Relaxed surfaces of V2CH (P-3m1)

Miller indices refer to the conventional cell with roughly a = 2.9 Å, c = 4.6 Å. A slab's termination, or an adsorbate's site, needn't be the most stable one. Unless it was free, the lattice is the bulk crystal's, which may come from another functional.

A (0001) slab (6 C, 6 H and 12 V atoms), relaxed in r2SCAN:
24
Lattice="2.8914 0 0 0 5.0081 0 0 0 28.3415" pbc="T T F"
H 0 0.025 7.377
V 1.446 0.786 8.479
V 0 3.389 8.493
C 1.446 2.504 9.49
C 0 5.004 9.621
V 0 1.688 10.697
V 1.446 4.154 10.722
H 1.446 2.492 11.845
H 0 0.004 11.889
V 1.446 0.834 13.039
V 0 3.339 13.04
C 0 0.001 14.175
C 1.446 2.503 14.166
V 0 1.67 15.302
V 1.446 4.173 15.302
H 0 0.012 16.496
H 1.446 2.5 16.452
V 1.446 0.816 17.645
V 0 3.359 17.62
C 1.446 2.508 18.72
C 0 0 18.852
V 1.446 4.123 19.848
V 0 1.718 19.863
H 1.446 2.479 20.965

A (0001) slab (3 C, 3 H and 6 V atoms), relaxed in r2SCAN with the first 4 atoms held:
12
Lattice="2.8914 0 0 -1.4457 2.504 0 0 0 27.1695" pbc="T T F"
V 1.446 0.835 11.874
C 0 0 12.999
V 0 1.669 14.124
H 0 0 15.296
V 1.446 0.835 7.334
C 0 0 8.356
V 0 1.669 9.532
H 0 0 10.684
V 1.446 0.835 16.444
C 0 0 17.576
V 0 1.669 18.713
H 0 0 19.796

A (01-11) slab (14 C, 14 H and 28 V atoms), relaxed in r2SCAN:
56
Lattice="2.8914 0 0 0 10.4639 0 0 0 29.9503" pbc="T T F"
H 0 8.071 7.597
H 0 2.21 7.668
C 1.446 5.233 8.278
V 0 3.852 8.399
V 1.446 9.031 8.39
C 0 10.396 8.376
V 1.446 1.324 8.586
V 0 6.563 8.59
H 1.446 3.248 9.517
V 1.446 5.054 10.423
V 0 10.279 10.448
C 1.446 1.221 10.568
C 0 6.495 10.55
V 1.446 7.875 10.744
V 0 2.609 10.774
H 0 4.466 11.716
H 1.446 9.677 11.713
V 1.446 1.023 12.582
V 0 6.255 12.563
C 0 2.417 12.777
C 1.446 7.648 12.762
V 1.446 3.801 12.969
V 0 9.026 12.97
H 0 0.388 13.874
H 1.446 5.621 13.863
V 0 2.209 14.778
V 1.446 7.442 14.771
C 1.446 3.595 14.975
C 0 8.827 14.975
V 0 4.982 15.172
V 1.446 10.213 15.179
H 1.446 1.57 16.088
H 0 6.803 16.076
V 1.446 3.39 16.981
V 0 8.629 16.98
C 0 4.774 17.173
C 1.446 10.006 17.188
V 0 0.935 17.387
V 1.446 6.167 17.368
H 0 2.725 18.234
H 1.446 7.978 18.238
V 0 4.582 19.176
V 1.446 9.78 19.206
C 0 0.696 19.4
C 1.446 5.969 19.383
V 1.446 2.136 19.527
V 0 7.376 19.503
H 1.446 3.942 20.433
V 0 0.628 21.36
V 1.446 5.866 21.364
V 0 3.338 21.551
C 0 7.259 21.575
V 1.446 8.624 21.561
C 1.446 1.958 21.672
H 0 4.981 22.282
H 0 9.584 22.353

A (01-12) slab (7 C, 7 H and 14 V atoms), relaxed in r2SCAN:
28
Lattice="2.8914 0 0 0 6.7959 0 0 0 25.2455" pbc="T T F"
V 1.446 1.309 7.409
C 0 6.778 7.412
H 1.446 3.617 7.642
V 1.446 5.491 7.962
V 0 3.26 8.932
H 0 5.264 9.215
C 1.446 1.873 9.257
V 0 0.468 9.529
V 1.446 5.086 10.663
C 0 3.707 10.9
H 1.446 0.33 10.969
V 1.446 2.325 11.182
V 0 0.115 12.362
H 0 2.138 12.623
C 1.446 5.536 12.623
V 0 4.161 12.884
V 1.446 1.951 14.063
C 0 0.569 14.345
H 1.446 3.946 14.277
V 1.446 5.986 14.583
V 0 3.808 15.716
C 1.446 2.403 15.989
H 0 5.808 16.03
V 0 1.016 16.313
V 1.446 5.581 17.283
H 1.446 0.659 17.604
V 1.446 2.967 17.836
C 0 4.294 17.834

A (01-13) slab (16 C, 16 H and 32 V atoms), relaxed in r2SCAN:
64
Lattice="2.8914 0 0 0 17.6108 0 0 0 25.0109" pbc="T T F"
H 0 1.085 7.317
V 1.446 7.893 7.528
V 0 16.765 7.592
C 0 6.605 7.832
C 1.446 15.454 7.814
V 1.446 5.459 8.63
H 0 12.39 8.65
V 0 14.292 8.598
V 1.446 1.255 8.706
H 1.446 3.595 8.673
V 0 10.11 8.754
C 1.446 8.868 9.212
C 0 0.008 9.321
V 0 7.534 9.784
V 1.446 16.301 9.829
H 0 5.48 9.886
H 1.446 14.284 9.866
V 0 3.447 9.984
V 1.446 12.269 9.962
C 1.446 2.144 10.517
C 0 10.955 10.526
V 0 0.855 11.09
V 1.446 9.646 11.061
H 1.446 7.657 11.227
V 1.446 5.584 11.33
V 0 14.39 11.332
H 0 16.437 11.271
C 0 4.274 11.819
C 1.446 13.085 11.811
V 1.446 2.976 12.369
V 0 11.786 12.352
H 1.446 0.94 12.511
H 0 9.741 12.5
V 0 7.705 12.642
V 1.446 16.506 12.658
C 1.446 6.407 13.192
C 0 15.207 13.2
V 0 5.098 13.681
H 1.446 11.855 13.74
V 1.446 13.902 13.679
H 0 3.024 13.784
V 0 1.035 13.949
V 1.446 9.827 13.921
C 0 8.537 14.494
C 1.446 17.337 14.485
V 1.446 7.234 15.027
V 0 16.023 15.049
H 1.446 5.201 15.125
H 0 14.008 15.145
V 1.446 3.147 15.227
V 0 11.991 15.182
C 1.446 10.673 15.69
C 0 1.813 15.799
V 1.446 0.571 16.257
H 0 7.086 16.338
V 0 9.427 16.305
V 0 5.222 16.38
V 1.446 14 16.413
H 1.446 15.902 16.361
C 1.446 4.076 17.179
C 0 12.838 17.197
V 1.446 11.527 17.419
V 0 2.789 17.482
H 1.446 9.597 17.694
